Relaxed crystal structures

RbAlP (C2/m), relaxed in r2SCAN+rVV10:
{"group": "C2/m", "cell": {"a": 10.689, "b": 3.946, "c": 8.344, "beta": 120.09}, "sites": [["Rb", "4i", 0.0738, 0, 0.366], ["Al", "4i", 0.3513, 0, 0.9585], ["P", "4i", 0.2893, 0, 0.2057]]}
